Relaxed structures from a DFT study of gaseous BH3(OMe2); name: (dimethyl ether)trihydridoboron

They can include metastable forms and fragments. An ion may have rearranged or come apart. Learned potentials proposed many of the starting structures.

The neutral form of BH3(OMe2) (1 B, 2 C, 9 H and 1 O atoms, singlet), relaxed in ωB97X-D3(BJ):
13
pbc="F F F"
B -0.023 -1.435 -0.553
H -1.123 -1.923 -0.418
H 0.778 -1.741 0.313
H 0.418 -1.462 -1.68
C -0.917 0.437 0.974
O -0.289 0.175 -0.289
C 0.883 0.975 -0.5
H -1.821 -0.18 1.01
H -1.172 1.505 1.029
H -0.237 0.154 1.794
H 1.649 0.719 0.249
H 1.25 0.738 -1.504
H 0.606 2.037 -0.428

The cation of BH3(OMe2) (1 B, 2 C, 9 H and 1 O atoms, charge +1, doublet), relaxed in ωB97X-D3(BJ):
13
pbc="F F F"
B -0.224 -1.337 -0.538
H -1.134 -1.977 -0.141
H 0.882 -1.896 -0.841
H 0.092 -1.358 -1.775
C -0.955 0.507 1.075
O -0.029 -0.028 0.058
C 1.032 0.903 -0.363
H -1.669 -0.291 1.303
H -1.453 1.382 0.639
H -0.354 0.772 1.954
H 1.589 1.193 0.536
H 1.674 0.365 -1.068
H 0.548 1.765 -0.84

The anion of BH3(OMe2) (1 B, 2 C, 9 H and 1 O atoms, charge -1, doublet), relaxed in ωB97X-D3(BJ):
13
pbc="F F F"
B 0.513 -1.617 1.932
H 0.832 -2.349 2.845
H 1.343 -0.905 1.401
H -0.64 -1.596 1.543
C -0.069 -0.131 -1.646
O -0.79 1.061 -1.393
C -0.457 1.604 -0.128
H -0.433 -0.538 -2.603
H 1.018 0.069 -1.73
H -0.209 -0.876 -0.843
H -0.609 0.871 0.685
H 0.603 1.924 -0.096
H -1.102 2.482 0.033

The neutral form of BH2(OMe2) (1 B, 2 C, 8 H and 1 O atoms, doublet), relaxed in ωB97X-D3(BJ):
12
pbc="F F F"
B -0.644 0.721 -1.322
H -1.802 0.978 -1.153
H -0.184 0.265 -2.331
C -0.638 0.183 1.172
O -0.203 -0.251 -0.127
C 1.186 -0.62 -0.154
H -1.708 0.358 1.099
H -0.422 -0.611 1.888
H -0.122 1.109 1.437
H 1.386 -1.004 -1.15
H 1.8 0.263 0.04
H 1.349 -1.391 0.6

The cation of BH2(OMe2) (1 B, 2 C, 8 H and 1 O atoms, charge +1, singlet), relaxed in ωB97X-D3(BJ):
12
pbc="F F F"
B -0.822 0.33 -1.334
H -1.896 0.792 -1.164
H -0.267 0.076 -2.345
C -0.631 0.288 1.208
O -0.096 0.037 -0.156
C 1.271 -0.545 -0.17
H -1.624 0.708 1.078
H -0.659 -0.672 1.719
H 0.047 0.991 1.689
H 1.538 -0.679 -1.213
H 1.923 0.168 0.329
H 1.216 -1.494 0.36
